Relaxed structures from a DFT study of these cases:
- a 2-atom Pt cluster on Al(111)
- a single Pt adatom on Al(111)
- a 3-atom Pt cluster on Al(111)
- a 4-atom Pt cluster on Al(111)
- a 5-atom Pt cluster on Al(111)
- a 6-atom Pt cluster on Al(111)

They can include metastable forms and reference structures, such as a clean host or a free molecule. Learned potentials proposed many of the starting structures, and made any amorphous part.

A slab (Al64Pt6), relaxed in r2SCAN+rVV10 with the first 32 atoms held:
70
Lattice="11.284 0 0 5.642 9.7722 0 0 0 25.4" pbc="T T F"
Al 1.41 0.814 2
Al 4.232 0.814 2
Al 7.052 0.814 2
Al 9.874 0.814 2
Al 2.821 3.257 2
Al 5.642 3.257 2
Al 8.463 3.257 2
Al 11.284 3.257 2
Al 4.232 5.7 2
Al 7.052 5.7 2
Al 9.874 5.7 2
Al 12.694 5.7 2
Al 5.642 8.143 2
Al 8.463 8.143 2
Al 11.284 8.143 2
Al 14.105 8.143 2
Al 2.821 1.629 4.303
Al 5.642 1.629 4.303
Al 8.463 1.629 4.303
Al 11.284 1.629 4.303
Al 4.232 4.072 4.303
Al 7.052 4.072 4.303
Al 9.874 4.072 4.303
Al 12.694 4.072 4.303
Al 5.642 6.515 4.303
Al 8.463 6.515 4.303
Al 11.284 6.515 4.303
Al 14.105 6.515 4.303
Al 7.052 8.958 4.303
Al 9.874 8.958 4.303
Al 12.694 8.958 4.303
Al 15.516 8.958 4.303
Al 8.472 4.873 6.404
Al 0.048 0.086 6.54
Al 4.164 2.385 6.545
Al 6.929 7.356 6.495
Al 9.999 7.448 6.505
Al 14.087 9.76 6.543
Al 7.032 2.326 6.553
Al 12.69 2.518 6.633
Al 11.304 4.939 6.587
Al 14.115 4.964 6.552
Al 8.5 9.746 6.614
Al 12.778 7.359 6.654
Al 5.6 4.845 6.773
Al 9.916 2.552 7.154
Al 4.275 7.388 7.252
Al 5.741 0.026 7.473
Al 8.514 6.496 8.454
Pt 5.457 2.764 8.629
Al 7.905 3.74 8.643
Al 9.917 0.253 8.764
Al 2.94 3.536 8.893
Al 6.863 8.857 8.924
Al 11.235 7.132 9.021
Al 3.473 0.903 9.151
Al 13.862 6.152 9.17
Al 12.15 1.781 9.336
Al 11.473 4.443 9.326
Pt 9.827 2.638 9.798
Al 5.234 5.073 9.817
Pt 11.123 9.469 9.934
Al 4.674 7.693 10.333
Al 7.266 1.474 10.431
Pt 7.076 6.858 10.378
Al 13.231 8.402 10.558
Al 9.161 8.182 10.725
Al 9.194 5.161 10.777
Pt 7.114 3.902 10.851
Pt 9.348 0.118 11.028

A slab (Al64Pt6), relaxed in RPBE with the first 32 atoms held:
70
Lattice="11.4993 0 0 5.7497 9.9587 0 0 0 25.8846" pbc="T T F"
Al 1.437 0.83 2.038
Al 4.313 0.83 2.038
Al 7.187 0.83 2.038
Al 10.062 0.83 2.038
Al 2.875 3.319 2.038
Al 5.75 3.319 2.038
Al 8.624 3.319 2.038
Al 11.499 3.319 2.038
Al 4.313 5.809 2.038
Al 7.187 5.809 2.038
Al 10.062 5.809 2.038
Al 12.936 5.809 2.038
Al 5.75 8.298 2.038
Al 8.625 8.298 2.038
Al 11.499 8.298 2.038
Al 14.374 8.298 2.038
Al 2.875 1.66 4.385
Al 5.75 1.66 4.385
Al 8.625 1.66 4.385
Al 11.499 1.66 4.385
Al 4.313 4.15 4.385
Al 7.187 4.15 4.385
Al 10.062 4.15 4.385
Al 12.936 4.15 4.385
Al 5.75 6.639 4.385
Al 8.625 6.639 4.385
Al 11.499 6.639 4.385
Al 14.374 6.639 4.385
Al 7.187 9.129 4.385
Al 10.062 9.129 4.385
Al 12.936 9.129 4.385
Al 15.812 9.129 4.385
Al 5.744 0.003 6.616
Al 8.628 0.002 6.616
Al 12.936 7.463 6.616
Al 0.016 0.017 6.708
Al 2.857 0.016 6.708
Al 1.436 2.489 6.732
Al 4.288 2.495 6.708
Al 7.186 2.498 6.68
Al 10.084 2.495 6.708
Al 2.867 4.956 6.708
Al 11.504 4.956 6.709
Al 4.319 7.465 6.68
Al 10.054 7.464 6.681
Al 5.725 4.965 6.754
Al 8.647 4.966 6.755
Al 7.187 7.496 6.754
Al 7.186 0.754 8.943
Al 11.564 8.336 8.942
Al 14.308 8.336 8.942
Al 4.343 0.811 8.976
Al 10.028 0.811 8.976
Al 7.186 5.809 9.002
Al 12.935 5.846 8.976
Al 1.435 0.899 9.149
Al 5.764 3.108 9.083
Al 8.606 3.109 9.083
Al 2.812 3.283 9.149
Al 4.137 5.927 9.083
Al 10.235 5.928 9.085
Al 5.558 8.389 9.083
Al 8.814 8.389 9.084
Al 11.558 3.283 9.15
Pt 4.384 4.191 10.747
Pt 9.985 4.19 10.748
Pt 7.185 9.043 10.747
Pt 7.184 4.139 10.836
Pt 5.739 6.643 10.836
Pt 8.63 6.643 10.837

A slab (Al64Pt6), relaxed in PBEsol with the first 32 atoms held:
70
Lattice="11.3542 0 0 5.6771 9.833 0 0 0 25.558" pbc="T T F"
Al 1.419 0.819 2.012
Al 4.258 0.819 2.012
Al 7.096 0.819 2.012
Al 9.935 0.819 2.012
Al 2.838 3.277 2.012
Al 5.677 3.277 2.012
Al 8.516 3.277 2.012
Al 11.354 3.277 2.012
Al 4.258 5.735 2.012
Al 7.096 5.735 2.012
Al 9.935 5.735 2.012
Al 12.773 5.735 2.012
Al 5.677 8.194 2.012
Al 8.516 8.194 2.012
Al 11.354 8.194 2.012
Al 14.193 8.194 2.012
Al 2.838 1.639 4.33
Al 5.677 1.639 4.33
Al 8.516 1.639 4.33
Al 11.354 1.639 4.33
Al 4.258 4.097 4.33
Al 7.096 4.097 4.33
Al 9.935 4.097 4.33
Al 12.773 4.097 4.33
Al 5.677 6.556 4.33
Al 8.516 6.556 4.33
Al 11.354 6.556 4.33
Al 14.193 6.556 4.33
Al 7.096 9.014 4.33
Al 9.935 9.014 4.33
Al 12.773 9.014 4.33
Al 15.613 9.014 4.33
Al 2.83 0.023 6.632
Al 5.675 0.002 6.56
Al 8.52 0.003 6.56
Al 11.365 0.024 6.631
Al 4.234 2.455 6.631
Al 7.097 2.452 6.595
Al 9.96 2.456 6.631
Al 5.65 4.901 6.647
Al 8.544 4.901 6.646
Al 11.37 4.898 6.632
Al 14.178 4.897 6.631
Al 7.097 7.408 6.647
Al 9.941 7.378 6.595
Al 12.775 7.372 6.56
Al 15.607 7.379 6.594
Al 1.42 2.459 6.664
Al 7.098 5.737 8.838
Al 4.282 0.808 8.92
Al 7.098 0.751 8.874
Al 9.915 0.808 8.92
Al 5.701 3.081 8.941
Al 8.494 3.08 8.941
Al 12.776 5.763 8.92
Al 4.1 5.856 8.94
Al 10.099 5.858 8.944
Al 11.418 8.231 8.873
Al 14.134 8.231 8.874
Al 5.496 8.275 8.941
Al 8.703 8.276 8.944
Al 1.421 0.886 9.046
Al 2.783 3.246 9.047
Al 11.412 3.247 9.046
Pt 4.366 4.16 10.591
Pt 9.828 4.16 10.591
Pt 7.097 8.891 10.591
Pt 7.097 4.119 10.674
Pt 5.696 6.546 10.674
Pt 8.498 6.545 10.674

A slab (Al64Pt6), relaxed in RPBE with the first 32 atoms held:
70
Lattice="11.4993 0 0 5.7497 9.9587 0 0 0 25.8846" pbc="T T F"
Al 1.437 0.83 2.038
Al 4.313 0.83 2.038
Al 7.187 0.83 2.038
Al 10.062 0.83 2.038
Al 2.875 3.319 2.038
Al 5.75 3.319 2.038
Al 8.624 3.319 2.038
Al 11.499 3.319 2.038
Al 4.313 5.809 2.038
Al 7.187 5.809 2.038
Al 10.062 5.809 2.038
Al 12.936 5.809 2.038
Al 5.75 8.298 2.038
Al 8.625 8.298 2.038
Al 11.499 8.298 2.038
Al 14.374 8.298 2.038
Al 2.875 1.66 4.385
Al 5.75 1.66 4.385
Al 8.625 1.66 4.385
Al 11.499 1.66 4.385
Al 4.313 4.15 4.385
Al 7.187 4.15 4.385
Al 10.062 4.15 4.385
Al 12.936 4.15 4.385
Al 5.75 6.639 4.385
Al 8.625 6.639 4.385
Al 11.499 6.639 4.385
Al 14.374 6.639 4.385
Al 7.187 9.129 4.385
Al 10.062 9.129 4.385
Al 12.936 9.129 4.385
Al 15.812 9.129 4.385
Al 7.141 2.521 6.612
Al 10.102 2.491 6.62
Al 14.424 9.894 6.647
Al 2.899 0.019 6.685
Al 1.432 2.48 6.724
Al 11.462 4.949 6.747
Al 5.757 5.011 6.704
Al 8.63 5.021 6.726
Al 14.351 4.96 6.655
Al 7.192 7.488 6.726
Al 10.049 7.461 6.733
Al 15.815 7.481 6.749
Al 5.819 9.907 6.715
Al 4.301 2.463 6.775
Al 12.912 7.466 6.752
Al 11.408 9.954 6.751
Al 7.308 0.765 8.744
Al 10.242 0.855 8.844
Al 8.561 3.188 8.855
Al 12.885 5.738 9.011
Al 4.2 5.881 8.992
Al 1.683 0.87 9.084
Al 2.887 3.358 9.058
Al 5.549 3.58 9.088
Al 7.005 6.076 9.092
Al 8.642 8.441 9.064
Al 11.666 3.334 9.248
Al 10.015 5.804 9.218
Al 11.362 8.134 9.16
Al 14.246 8.12 9.27
Al 5.798 8.42 9.416
Al 4.704 0.841 9.927
Pt 6.796 2.261 10.63
Pt 8.308 4.782 10.609
Pt 9.973 2.395 10.714
Pt 12.633 9.431 10.748
Pt 15.574 9.462 10.79
Pt 8.375 1.06 12.453

A slab (Al64Pt6), relaxed in PBEsol with the first 32 atoms held:
70
Lattice="11.3542 0 0 5.6771 9.833 0 0 0 25.558" pbc="T T F"
Al 1.419 0.819 2.012
Al 4.258 0.819 2.012
Al 7.096 0.819 2.012
Al 9.935 0.819 2.012
Al 2.838 3.277 2.012
Al 5.677 3.277 2.012
Al 8.516 3.277 2.012
Al 11.354 3.277 2.012
Al 4.258 5.735 2.012
Al 7.096 5.735 2.012
Al 9.935 5.735 2.012
Al 12.773 5.735 2.012
Al 5.677 8.194 2.012
Al 8.516 8.194 2.012
Al 11.354 8.194 2.012
Al 14.193 8.194 2.012
Al 2.838 1.639 4.33
Al 5.677 1.639 4.33
Al 8.516 1.639 4.33
Al 11.354 1.639 4.33
Al 4.258 4.097 4.33
Al 7.096 4.097 4.33
Al 9.935 4.097 4.33
Al 12.773 4.097 4.33
Al 5.677 6.556 4.33
Al 8.516 6.556 4.33
Al 11.354 6.556 4.33
Al 14.193 6.556 4.33
Al 7.096 9.014 4.33
Al 9.935 9.014 4.33
Al 12.773 9.014 4.33
Al 15.613 9.014 4.33
Al 9.99 2.417 6.465
Al 8.498 5.029 6.547
Al 7.119 2.448 6.61
Al 2.835 4.872 6.554
Al 5.677 4.993 6.561
Al 12.707 7.331 6.636
Al 5.731 9.773 6.611
Al 8.568 9.825 6.614
Al 11.395 9.822 6.646
Al 4.256 2.457 6.655
Al 11.28 4.861 6.739
Al 7.062 7.364 6.676
Al 9.963 7.382 6.739
Al 15.576 7.42 6.652
Al 14.183 9.812 6.69
Al 1.443 2.471 6.806
Al 8.787 3.48 8.57
Al 10.369 1.13 8.748
Al 5.787 3.554 8.745
Al 4.164 5.768 8.82
Al 1.662 0.654 8.946
Al 12.886 5.343 8.892
Al 8.335 8 8.977
Al 4.453 0.156 9.075
Al 13.719 7.898 9.095
Al 7.383 1.157 9.157
Al 5.354 8.311 9.217
Al 3.248 2.92 9.362
Al 6.795 5.991 9.498
Al 10.928 7.208 9.472
Al 12 3.078 9.817
Pt 14.903 9.594 10.348
Pt 12.043 9.16 10.438
Pt 5.254 1.977 10.462
Pt 9.812 2.624 10.635
Pt 7.409 3.93 10.57
Al 9.612 5.154 10.594
Pt 7.605 1.457 11.627
